Relaxed point defects in La6Zr21C26 (Fm-3m)

Each is one defect in a periodic cell, named by the atoms that it adds and removes. Nearby atoms may have rearranged, and its site needn't be the most stable one. Unless it was free, the lattice is the bulk crystal's, which may come from another functional.

One interstitial H atom (C26HLa6Zr21), relaxed in r2SCAN with the lattice free:
54
Lattice="7.2828 0 -7.2828 -7.2828 -7.2828 0 0 7.2828 -7.2828" pbc="T T T"
La 0.014 0.012 -12.137
C 4.859 2.45 -12.142
Zr 2.495 2.492 -12.1
Zr 4.816 4.814 -12.1
C 2.452 4.856 -12.142
Zr 4.816 2.492 -9.778
Zr 2.495 4.814 -9.778
Zr 0.014 -2.406 -9.716
Zr -2.404 0.012 -9.716
Zr 2.432 0.012 -9.716
Zr 0.014 2.43 -9.716
C 2.452 2.45 -9.736
C 4.859 4.856 -9.736
C 0.014 0.012 -9.644
La 0.014 -4.828 -7.298
C -2.543 -4.714 -7.298
C -4.711 -2.546 -7.298
Zr -2.404 -2.406 -7.298
Zr 2.432 -2.406 -7.298
C 0.014 -2.335 -7.298
La -4.825 0.012 -7.298
C -2.332 0.012 -7.298
Zr 0.014 0.012 -7.298
C 2.36 0.012 -7.298
La 4.853 0.012 -7.298
Zr -2.404 2.43 -7.298
C 0.014 2.358 -7.298
Zr 2.432 2.43 -7.298
La 0.014 4.851 -7.298
C 0.014 0.012 -4.951
C -4.831 -4.833 -4.859
C -2.424 -2.426 -4.859
Zr 0.014 -2.406 -4.879
Zr -2.404 0.012 -4.879
Zr 2.432 0.012 -4.879
Zr 0.014 2.43 -4.879
Zr -2.467 -4.79 -4.817
Zr -4.788 -2.469 -4.817
C -2.543 -7.271 -4.74
C 0.014 -4.714 -4.74
C -7.269 -2.546 -4.74
C -4.711 0.012 -4.74
C -4.711 -7.271 -2.572
C -7.269 -4.714 -2.572
C 0.014 -2.546 -2.572
C -2.543 0.012 -2.572
Zr -4.788 -4.79 -2.495
C -2.424 -4.833 -2.453
Zr -2.467 -2.469 -2.495
C -4.831 -2.426 -2.453
La 0.014 0.012 -2.458
H -7.269 -7.271 -0.015
C -4.711 -4.714 -0.015
C -2.543 -2.546 -0.015
